Relaxed structures: amorphous Al65Zr27Hf8 oxynitride with 50% N

A learned potential made each cell by melting and quenching, and DFT then relaxed it at 0 K.

A cell of the glass, with its volume free (Al28Hf3N28O28Zr11), relaxed in r2SCAN+rVV10:
98
Lattice="10.555 0 0 0 10.555 0 0 0 10.555" pbc="T T T"
Al 7.725 4.541 0.293
N 0.977 8.302 0.266
N 0.515 5.23 0.448
O 8.541 10.354 0.418
N 3.609 5.493 0.506
Al 0.031 3.446 0.971
Al 2.55 8.907 1.028
O 6.095 0.977 1.119
Hf 8.178 1.765 1.128
Zr 7.414 7.238 1.088
Al 0.183 6.856 1.191
Zr 10.299 9.834 1.294
Al 2.126 5.172 1.439
Hf 5.41 9.609 1.421
N 6.563 5.364 1.516
O 4.863 3.068 1.596
N 8.863 3.816 1.551
N 10.344 1.49 1.686
Al 4.775 4.87 1.72
O 1.749 3.437 1.784
N 9.294 7.741 1.985
O 1.733 10.066 2.197
O 1.442 6.511 2.448
O 3.762 8.615 2.354
O 6.202 7.99 2.478
Zr 1.75 1.705 2.709
Hf 5.528 1.763 3.058
N 7.791 1.883 3.168
O 9.737 10.051 3.235
O 3.632 0.885 3.263
Zr 7.638 4.357 3.259
N 3.896 5.252 3.343
O 5.883 10.29 3.332
Al 9.62 1.267 3.585
Al 2.913 9.704 3.651
Zr 4.833 7.006 3.812
Al 9.388 8.396 3.769
Al 1.678 6.736 4.145
O 6.806 6.099 4.256
N 0.796 2.303 4.351
O 6.052 3.288 4.36
O 0.289 7.807 4.601
N 9.022 4.22 4.713
N 2.953 8.067 4.694
Al 6.594 9.621 4.763
O 1.798 10.365 4.945
Al 0.266 3.945 5.096
Al 3.437 4.707 5.091
N 8.163 8.662 5.099
N 1.637 5.226 5.207
Zr 7.657 2.12 5.385
N 9.404 1.025 5.47
O 5.651 8.259 5.469
Al 7.207 7.151 5.623
Al 1.317 8.78 5.72
Al 0.726 1.006 5.785
N 6.53 0.516 5.875
N 4.556 5.952 5.964
O 3.798 3.351 6.276
Al 8.695 4.645 6.499
Zr 3.851 7.755 6.721
O 0.294 9.809 6.835
Zr 8.742 10.016 6.807
O 10.417 4.359 6.882
Zr 5.675 4.469 6.958
Al 1.208 5.741 7.033
N 7.734 6.128 7.036
N 7.513 3.329 7.082
N 1.768 7.595 7.138
O 1.283 1.909 7.266
Al 5.676 0.075 7.42
Al 2.727 3.022 7.702
N 4.138 9.712 7.834
O 6.95 9.499 7.917
N 2.217 4.732 8.316
O 10.487 6.237 8.446
N 8.951 0.888 8.454
Al 7.637 2.167 8.511
Al 8.722 6.733 8.476
O 6.002 1.347 8.598
Al 0.171 1.462 8.692
O 4.286 7.104 8.724
Zr 0.624 8.525 8.687
N 9.165 8.514 8.692
N 5.048 4.251 8.815
O 3.379 1.909 9.01
Al 3.064 0.15 9.078
O 1.235 0.059 9.267
Al 0.626 4.721 9.277
Al 3.71 5.473 9.278
Al 4.852 8.67 9.33
Al 7.87 9.621 9.461
O 0.168 2.975 9.691
Zr 5.176 2.618 10.048
O 8.172 6.028 10.002
N 7.29 2.939 10.133
N 6.437 8.679 10.391
N 3.788 9.73 10.517

A cell of the glass, with its volume free (Al27Hf4N29O29Zr12), relaxed in r2SCAN+rVV10:
101
Lattice="10.6158 0 0 0 10.6158 0 0 0 10.6158" pbc="T T T"
O 2.101 1.426 0.094
O 7.902 2.844 0.27
N 1.301 5.5 0.299
Zr 6.394 9.639 0.415
O 3.115 3.764 0.46
N 6.508 5.581 0.512
Zr 3.329 8.5 0.691
Zr 4.06 1.663 0.925
N 10.405 2.613 0.928
O 9.118 5.305 0.902
Al 10.514 6.29 1.156
N 4.465 10.23 1.288
N 4.007 6.554 1.365
N 7.414 8.109 1.443
Al 2.752 5.222 1.511
O 0.245 9.986 1.453
Al 9.1 3.785 1.774
Hf 0.889 1.236 1.889
N 6.826 0.13 2.335
Zr 6.177 6.559 2.356
O 2.325 8.772 2.433
O 5.036 2.619 2.484
O 2.638 1.834 2.561
O 0.334 6.969 2.653
Al 0.489 8.734 2.767
Al 6.628 1.832 2.935
O 8.043 2.886 3.027
Al 5.211 10.042 3.02
Al 7.795 9.344 3.151
N 2.663 4.659 3.331
N 10.078 4.389 3.365
O 7.711 5.827 3.429
Al 3.536 3.014 3.547
O 9.394 8.606 3.529
O 6.123 8.481 3.705
O 0.169 1.617 3.779
O 5.346 5.258 3.965
Al 2.762 9.069 4.143
Al 9.517 2.835 4.222
Zr 9.443 6.499 4.246
Al 1.026 4.673 4.254
O 1.029 9.511 4.325
Al 3.734 5.759 4.488
N 4.153 10.221 4.483
O 6.117 1.812 4.632
O 8.285 10.433 4.664
N 3.484 7.552 4.857
Zr 7.056 4.286 4.981
O 0.741 6.23 5.106
Al 1.327 1.831 5.179
N 3.154 2.311 5.264
Al 5.171 8.416 5.299
Al 4.575 1.136 5.478
Hf 10.035 9.581 5.644
N 8.562 2.677 5.824
N 0.801 3.541 5.802
N 8.598 5.355 5.861
O 9.099 7.855 5.987
Zr 7.378 0.819 6.167
O 0.656 0.718 6.302
N 3.35 5.195 6.273
O 6.034 9.699 6.309
Al 2.542 3.589 6.616
O 6.093 4.308 6.638
Zr 2.021 6.907 6.559
N 5.827 7.126 6.694
O 5.503 1.547 6.967
Zr 9.643 4.004 7.033
O 1.029 8.721 6.96
Al 4.934 5.536 7.17
Hf 7.809 6.806 7.202
N 8.974 10.574 7.271
O 3.42 7.991 7.688
Al 10.386 0.978 7.799
O 0.957 5.876 8.119
Zr 5.354 8.754 8.134
Al 2.246 9.288 8.227
N 2.446 2.978 8.428
N 3.635 10.582 8.436
Al 5.162 1.036 8.598
N 10.062 2.582 8.722
N 8.139 5.301 8.689
Al 8.168 9.909 8.735
N 7.662 8.164 8.793
O 0.92 0.063 8.853
Al 2.373 1.156 8.95
N 4.785 5.181 8.988
N 6.497 10.532 9.107
Al 3.87 3.693 9.413
Al 0.968 6.848 9.593
Zr 6.783 4.14 9.7
N 5.078 2.384 9.85
N 1.822 8.493 9.886
Zr 1.04 3.594 10.053
N 5.101 8.174 10.128
O 9.207 10.613 10.083
Al 9.222 1.859 10.255
Al 0.129 9.395 10.34
Al 4.959 6.341 10.38
Hf 8.128 6.89 10.364
N 10.082 7.606 10.474

A cell of the glass, with its volume free (Al28Hf3N28O28Zr11), relaxed in r2SCAN+rVV10:
98
Lattice="10.5436 0 0 0 10.5436 0 0 0 10.5436" pbc="T T T"
Al 3.838 3.247 0.438
N 8.159 6.16 0.366
O 2.127 4.061 0.521
Zr 7.323 10.392 0.649
Hf 4.349 7.892 0.731
O 0.788 1.492 0.886
Zr 7.262 4.202 0.903
N 2.576 6.984 0.954
N 3.672 1.592 1.189
N 5.146 4.279 1.224
Al 0.158 10.401 1.239
N 6.923 8.379 1.436
Zr 0.05 3.275 1.814
Al 2.122 5.429 1.777
N 8.997 10.526 1.882
O 6.527 1.253 1.963
Al 8.092 6.88 2.072
Al 2.133 1.213 2.196
O 4.753 9.759 2.234
N 0.362 5.199 2.381
O 1.465 10.017 2.377
Al 4.819 1.022 2.522
O 8.691 3.11 2.514
N 7.25 5.419 2.86
N 4.582 7.36 2.946
Zr 5.115 5.332 2.965
Al 5.935 8.608 2.969
N 9.294 7.684 3.208
N 1.152 2.308 3.391
N 3.066 4.756 3.381
Al 8.898 9.409 3.352
O 3.268 0.72 3.549
Zr 3.059 9.035 3.474
Zr 7.805 1.347 3.675
Al 8.247 4.331 3.963
Zr 0.068 6.412 3.988
O 7.058 9.589 3.964
O 5.427 1.545 4.302
O 1.936 7.452 4.328
Al 2.187 3.386 4.532
N 9.361 0.118 4.638
Al 0.387 1.087 4.62
Al 2.786 5.954 4.771
N 7.658 2.899 4.877
O 5.324 4.611 5.004
Al 3.942 0.82 5.188
N 9.287 5.275 5.197
Al 5.929 2.95 5.345
O 1.436 4.87 5.349
N 3.998 9.467 5.281
O 6.411 7.399 5.432
Al 6.849 9.077 5.692
N 1.27 10.322 5.677
O 0.321 2.38 5.864
N 3.157 2.384 6.018
Al 5.497 6.047 6.058
O 3.728 6.503 6.191
Al 10.049 9.519 6.157
O 8.452 8.649 6.335
Hf 8.406 6.59 6.515
O 0.271 7.778 6.542
Zr 2.499 8.908 6.635
O 6.425 10.415 6.676
Hf 0.032 4.16 6.844
N 5.856 2.669 7.162
Zr 1.484 1.288 7.272
N 6.753 5.608 7.302
Al 4.128 3.13 7.576
O 10.196 10.377 7.727
O 8.526 2.729 7.766
Al 7.202 3.88 7.771
Al 3.07 6.097 7.881
O 2.888 10.494 7.945
N 1.589 5.039 7.999
N 9.477 5.647 7.985
Zr 6.919 1.083 8.071
Al 0.607 6.737 8.066
O 4.319 4.898 8.152
N 2.29 7.672 8.37
N 0.547 2.654 8.511
Al 5.795 5.495 8.992
Al 9.478 2.478 9.245
N 3.365 2.609 9.169
Al 9.576 9.857 9.245
Al 1.831 3.694 9.271
N 6.777 4.012 9.533
O 8.118 8.938 9.573
N 5.846 0.443 9.676
O 8.702 0.907 9.706
Zr 3.84 0.554 9.811
O 0.25 6.862 9.843
N 5.496 7.09 9.767
Al 9.519 5.626 9.864
Al 1.682 8.021 10.18
Al 7.18 7.592 10.276
O 0.375 9.43 10.32
O 9.532 3.814 10.464
O 3.143 9.312 10.468

A cell of the glass, with its volume free (Al27Hf4N29O29Zr12), relaxed in r2SCAN+rVV10:
101
Lattice="10.5944 0 0 0 10.5944 0 0 0 10.5944" pbc="T T T"
N 1.514 7.617 0
O 1.477 10.415 0.09
O 1.28 4.535 0.289
N 6.554 2.917 0.527
Al 5.19 9.516 0.496
N 7.466 5.92 0.561
Zr 3.448 6.942 0.745
N 9.642 9.296 0.784
O 6.866 8.934 0.85
Al 10.383 0.43 1.125
Al 6.182 4.654 1.131
O 4.476 5.081 1.213
O 3.615 9.102 1.219
O 5.526 0.455 1.416
Al 0.349 8.117 1.414
O 9.008 3.798 1.501
O 8.588 0.876 1.636
Zr 0.366 3.289 1.553
N 10.438 6.353 1.702
Al 8.146 9.67 1.807
Al 2.35 10.257 1.786
Al 8.771 5.623 1.892
N 0.943 1.337 2.292
O 5.114 7.193 2.461
Zr 7.416 2.528 2.565
O 2.59 6.318 2.554
O 1.202 9.157 2.643
O 3.401 0.67 2.857
N 6.451 4.406 2.992
Al 5.101 0.432 3.103
Al 2.431 2.098 3.267
N 1.102 3.823 3.326
Zr 4.453 5.388 3.385
N 7.86 8.88 3.497
O 3.664 3.44 3.614
Al 6.16 7.875 3.644
Zr 1.016 5.86 3.698
O 8.784 6.069 3.664
N 6.531 1.204 3.906
N 8.635 2.979 4.233
O 5.424 9.503 4.211
O 0.121 7.712 4.533
Al 8.949 7.684 4.454
Al 1.091 9.23 4.489
Al 7.199 10.2 4.65
Zr 0.008 2.329 4.814
Zr 7.476 4.847 4.829
O 2.842 5.588 4.965
N 6.195 6.572 4.969
N 2.066 1.976 5.085
Al 2.521 3.769 5.116
N 2.697 9.381 5.322
N 0.177 0.03 5.44
Al 7.462 2.031 5.354
O 0.737 4.292 5.712
Al 4.429 9.577 5.723
N 6.458 3.377 6.087
O 8.41 8.035 6.119
N 7.765 0.406 6.188
O 4.425 0.807 6.324
Zr 2.199 0.437 6.42
O 8.802 5.494 6.501
O 3.579 3.744 6.61
O 9.798 2.365 6.735
Al 4.856 2.542 6.694
Hf 6.583 7.228 6.964
O 0.987 6.623 7.131
N 5.564 9.044 7.066
Zr 9.729 0.313 7.201
Hf 2.666 5.608 7.244
O 4.385 6.761 7.312
Hf 10.194 4.28 7.501
Hf 9.77 7.342 7.603
Zr 6.457 0.254 7.946
Al 6.818 3.742 7.89
O 1.044 0.972 8.075
O 1.454 4.037 8.244
O 2.754 9.306 8.299
N 5.738 2.262 8.377
N 6.506 5.502 8.393
N 10.396 9.146 8.425
Al 4.418 8.896 8.566
N 8.465 3.646 8.767
Al 4.883 6.119 8.909
N 7.892 7.868 8.88
N 8.243 0.383 9.066
N 9.905 5.863 9.102
Al 8.136 5.46 9.415
N 3.279 5.556 9.362
Al 1.411 9.012 9.368
N 5.07 10.421 9.493
Al 8.931 9.284 9.588
Al 1.475 1.349 9.708
Al 2.469 4.005 9.702
N 5.035 7.688 9.954
Zr 8.308 2.195 10.118
N 2.93 2.317 10.184
Zr 4.911 1.766 10.284
Al 6.857 7.511 10.382
O 10.444 1.834 10.474
Al 0.469 6.071 10.497

A cell of the glass, with its volume free (Al28Hf3N28O28Zr11), relaxed in r2SCAN+rVV10:
98
Lattice="10.4886 0 0 0 10.4886 0 0 0 10.4886" pbc="T T T"
Al 8.435 1.127 0.043
O 7.745 2.837 0.116
N 7.043 10.432 0.188
N 4.583 2.239 0.279
O 0.087 4.636 0.418
Hf 3.097 7.257 0.613
N 7.55 6.682 0.667
Al 1.772 3.998 0.838
Al 5.915 5.648 0.842
N 10.049 8.522 1.063
Zr 9.433 6.378 1.327
O 4.868 10.052 1.32
N 4.939 7.115 1.453
N 1.092 2.227 1.629
O 9.012 0.899 1.73
Al 7.31 3.111 1.912
N 2.529 8.836 1.862
Al 6.442 0.081 2.036
Al 4.632 2.837 2.038
N 5.904 4.302 2.087
O 1.398 6.399 2.142
Al 9.046 9.647 2.094
Al 9.979 2.242 2.416
N 2.964 3.946 2.479
N 6.325 1.749 2.748
O 7.404 9.224 2.677
Al 3.519 10.092 2.73
O 3.8 1.379 2.837
N 8.802 3.58 2.778
Zr 0.959 8.334 2.937
Al 2.276 5.404 3.331
N 9.152 7.004 3.335
Al 4.767 7.431 3.267
Zr 2.156 2.26 3.515
O 9.98 9.73 3.553
Al 6.038 5 3.775
O 4.661 9.152 3.806
O 1.989 0.04 3.923
Al 7.559 7.889 3.916
O 3.367 6.641 4.105
N 6.214 6.719 4.079
N 0.049 2.061 4.31
Al 6.059 1.977 4.543
Al 8.905 2.979 4.507
Al 0.368 0.26 4.667
N 1.276 5.252 4.897
Zr 9.862 6.163 5.048
O 1.001 7.872 5.045
N 5.66 3.796 5.112
O 7.611 2.133 5.421
O 7.125 8.934 5.447
Al 5.364 9.384 5.409
N 2.69 2.831 5.545
Al 2.37 6.717 5.633
N 5.202 0.754 5.709
N 9.045 4.355 5.691
Hf 0.715 3.516 6.094
Al 4.081 3.958 6.1
O 10.417 10.154 6.225
Al 7.297 3.91 6.304
Al 3.55 1.435 6.435
N 9.268 7.391 6.709
O 4.609 8.363 6.65
O 3.596 5.555 6.839
Al 0.358 8.484 6.778
O 2.541 0.182 7.011
O 6.887 5.502 7.016
Al 7.969 8.757 7.049
O 1.976 7.645 7.228
O 10.252 2.192 7.299
Zr 6.385 1.119 7.431
O 4.395 2.765 7.479
O 8.09 0.001 7.568
N 0.709 4.743 7.733
Al 9.896 0.47 7.809
O 7.147 2.954 7.891
Al 8.254 6.317 7.875
Zr 5.36 6.712 7.858
Zr 3.445 9.366 8.209
N 7.09 7.769 8.425
O 10.329 9.222 8.412
N 5.02 0.156 8.613
Zr 2.036 5.943 8.573
O 8.664 4.956 8.946
Zr 10.29 3.511 9.093
Al 7.192 4.02 9.318
Zr 4.008 3.548 9.425
N 4.284 7.701 9.359
N 10.017 1.218 9.619
N 1.883 2.915 9.554
N 5.667 4.991 9.551
O 1.234 7.241 9.841
O 2.046 9.82 9.775
Al 0.507 8.81 9.978
N 2.929 5.209 10.32
Al 5.251 0.601 10.363
Hf 1.426 1.206 10.411
Zr 6.356 8.261 10.461

A cell of the glass, with its volume free (Al27Hf4N29O29Zr12), relaxed in r2SCAN+rVV10:
101
Lattice="10.7102 0 0 0 10.7102 0 0 0 10.7102" pbc="T T T"
O 8.444 6.072 0.137
Al 1.9 7.856 0.079
N 0.044 2.026 0.18
O 5.433 2.29 0.594
N 0.071 7.927 0.601
Al 7.931 4.54 0.744
Al 4.988 0.575 0.837
N 0.967 5.014 0.897
N 4.424 4.932 1.036
N 6.295 10.049 1.015
Al 4.703 6.796 1.321
Al 0.1 0.638 1.438
Al 0.122 3.397 1.425
N 9.289 10.296 1.417
N 2.902 7.389 1.563
Zr 10.121 6.347 1.725
N 1.645 10.395 1.842
Al 7.615 0.245 1.867
N 9.311 4.172 1.894
Hf 2.558 5.154 2.197
Zr 5.318 3.173 2.349
N 6.852 4.594 2.411
N 4.466 0.598 2.611
O 0.405 2.051 2.627
O 3.27 3.249 2.743
Zr 2.585 1.252 2.825
N 7.175 1.774 2.787
O 8.555 7.319 2.825
N 5.605 7.278 2.898
Zr 1.877 8.632 2.918
Al 9.081 9.046 2.894
Al 8.153 3.309 2.999
Al 7.122 6.277 3.29
O 0.555 6.994 3.357
O 7.583 9.895 3.446
Hf 5.401 9.636 3.454
O 1.033 4.448 3.849
O 10.451 9.45 3.918
O 2.874 6.131 3.982
N 3.624 8.759 4.24
Al 4.423 6.917 4.274
O 1.776 1.164 4.583
Zr 0.177 2.803 4.591
N 8.786 2.879 4.67
Zr 7.616 0.944 4.892
O 7.414 5.676 4.991
O 5.722 0.119 5.161
Hf 1.118 6.14 5.183
O 4.648 5.625 5.611
Al 10.177 9.44 5.641
Al 8.423 4.363 5.69
O 5.893 8.087 5.66
N 10.099 5.06 6.108
O 10.389 7.722 6.118
N 8.515 10.074 6.147
Zr 3.87 8.711 6.385
Zr 2.304 1.302 6.535
O 7.044 1.932 6.535
N 0.45 2.311 6.543
O 2.16 7.626 6.493
N 3.911 2.562 6.559
O 2.014 4.826 6.602
Al 3.743 4.396 6.726
Al 7.149 8.852 6.724
O 0.694 10.178 6.679
Zr 6.17 6.034 6.94
Al 9.427 6.542 7.016
Zr 5.317 1.109 7.217
Al 0.499 4.011 7.216
O 7.51 4.37 7.249
N 3.623 10.464 7.315
N 7.777 7.241 7.6
O 4.804 7.655 7.89
Al 0.012 0.694 7.952
Zr 0.823 8.253 8.132
N 6.623 10.056 8.11
Al 8.408 10.595 8.07
Al 7.479 2.807 8.172
N 4.664 5.028 8.305
N 8.992 1.625 8.368
N 1.672 1.122 8.636
O 5.832 2.397 8.742
N 10.236 6.662 8.69
N 9.988 9.804 8.839
N 0.318 3.882 9.01
Al 3.965 6.605 9.052
Al 2.903 10.589 9.067
N 2.166 6.665 9.369
Al 8.55 7.035 9.374
O 2.062 9.171 9.574
Al 1.408 2.512 9.713
Al 9.594 2.764 9.659
Al 0.76 5.536 9.7
Zr 6.053 9.125 9.908
O 7.989 3.525 9.974
Hf 4.652 3.695 9.967
O 4.34 10.651 10.05
O 8.012 8.512 10.182
O 2.955 2.941 10.292
O 5.046 7.361 10.379
Al 9.617 9.254 10.589
